Relaxed point defects in NaYTe2 (R-3m)

Each is one defect in a periodic cell, named by the atoms that it adds and removes. Nearby atoms may have rearranged, and its site needn't be the most stable one. Unless it was free, the lattice is the bulk crystal's, which may come from another functional.

Te in place of one Na atom (Na11Te25Y12, charge -2, atomic moments summing to 0.7 μB), loosely relaxed in r2SCAN+rVV10:
48
Lattice="-8.8038 2.5414 -7.4248 -2.201 -8.8951 -7.4248 -11.0048 1.2707 7.4248" pbc="T T T"
Y -11 -3.802 -11.145
Te -10.994 -6.362 -9.388
Te -13.246 -2.606 -9.382
Te -6.608 -6.337 -9.339
Te -8.785 -2.573 -9.334
Na -17.608 -5.096 -7.353
Na -13.236 -5.147 -7.411
Na -8.857 -5.127 -7.433
Na -10.927 -1.406 -7.409
Na -15.453 -1.313 -7.404
Na -4.457 -4.997 -7.316
Na -6.56 -1.378 -7.308
Te -13.104 0.043 -5.65
Te -4.403 -7.589 -5.473
Te -6.72 -3.89 -5.474
Te -8.766 -0.033 -5.473
Te -8.893 -7.587 -5.425
Te -15.431 -3.921 -5.44
Te -11.012 -3.926 -5.423
Te -19.801 -3.813 -5.4
Y -15.31 1.201 -3.955
Y -13.21 -2.447 -3.945
Y -4.51 -2.614 -3.803
Y -10.941 1.297 -3.783
Y -6.618 -6.421 -3.687
Y -17.578 -2.536 -3.711
Y -8.862 -2.541 -3.689
Y -6.582 1.257 -3.723
Y -11.117 -6.432 -3.421
Y -15.233 -6.462 -3.338
Te -15.358 -1.255 -2.052
Te -6.677 -1.291 -1.96
Te -11.042 -1.22 -2.023
Te -13.169 2.468 -2.022
Te -8.81 -5.1 -1.895
Te -13.313 -4.508 -1.906
Te -2.613 -1.516 -1.902
Te -17.137 2.132 -1.906
Te -12.908 -7.491 -1.279
Na -13.227 -0.019 0.021
Na -8.866 -0.016 0.013
Na -4.471 0.115 0.011
Na -11.013 -3.812 0.07
Te -8.898 -2.525 1.983
Te -13.15 -2.494 2.064
Te -11.017 1.249 2.055
Te -15.328 1.282 2.06
Y -10.998 -1.087 4.09
